Relaxed structures from a DFT study of the aqueous cleavage of the In-N bond of [In(OH)3-NH2]⁻ (a cluster model of InN in an alkali) by acid hydrolysis with H3O⁺; 3 further explicit waters, hydrolysis

They can include metastable forms and fragments. Learned potentials proposed many of the starting structures.

The reactants' complex (14 H, 1 In, 1 N and 7 O atoms, singlet), relaxed in B3LYP-D4 in a continuum of water:
23
pbc="F F F"
O -1.513 -2.52 -0.535
In -0.312 -1.033 0.263
O 0.976 0.056 -1.003
O -0.585 -0.264 2.186
N 1.264 -2.595 0.841
O -0.715 1.146 -2.752
O -1.919 0.561 -0.348
O 1.371 2.52 -0.023
O -0.952 2.324 1.523
H -2.345 -2.132 -0.844
H 1.771 -0.444 -1.24
H 0.135 -0.542 2.773
H 2.095 -2.17 1.263
H 0.892 -3.268 1.517
H 0.023 0.706 -2.245
H -0.77 1.436 1.933
H -0.936 0.533 -3.469
H -1.684 0.845 -1.266
H -1.724 1.342 0.23
H 2.171 2.522 0.522
H 1.3 1.589 -0.38
H 1.578 -3.129 0.026
H -0.122 2.517 1.029

The products' complex (14 H, 1 In, 1 N and 7 O atoms, singlet), relaxed in B3LYP-D4 in a continuum of water:
23
pbc="F F F"
O -0.006 1.109 1.25
In -0.657 -0.865 1.523
O -1.213 -1.04 3.502
O 0.867 -2.121 0.85
N 1.502 -0.893 -1.528
O -2.102 -1.331 0.102
O -1.178 -0.162 -2.157
O 2.321 1.433 -0.069
O -0.976 2.349 -0.928
H -0.069 1.613 2.076
H -1.592 -1.921 3.647
H 1.61 -2.112 1.473
H 2.079 -1.373 -2.223
H 1.954 -0.012 -1.211
H 1.352 -1.488 -0.667
H -1.573 -0.628 -1.37
H -2.963 -0.97 0.362
H 0.56 -0.658 -1.919
H -1.134 0.774 -1.854
H 2.259 2.293 -0.511
H 1.48 1.354 0.461
H -0.671 1.935 -0.073
H -1.852 2.714 -0.735
